Relaxed surfaces of Nb3Li2N4 (R-3m)

Miller indices refer to the conventional cell with roughly a = 3.1 Å, c = 31.8 Å. A slab's termination, or an adsorbate's site, needn't be the most stable one. Unless it was free, the lattice is the bulk crystal's, which may come from another functional.

A (0001) slab (2 Li, 4 N and 3 Nb atoms), relaxed in r2SCAN:
9
Lattice="3.1354 0 0 -1.5677 2.7154 0 0 0 23.9106" pbc="T T F"
Li 0 0 7.308
N 0 1.81 8.231
Nb 1.568 0.905 9.446
N 0 0 10.702
Nb 0 1.81 11.955
N 1.568 0.905 13.209
Nb 0 0 14.465
N 0 1.81 15.68
Li 1.568 0.905 16.602
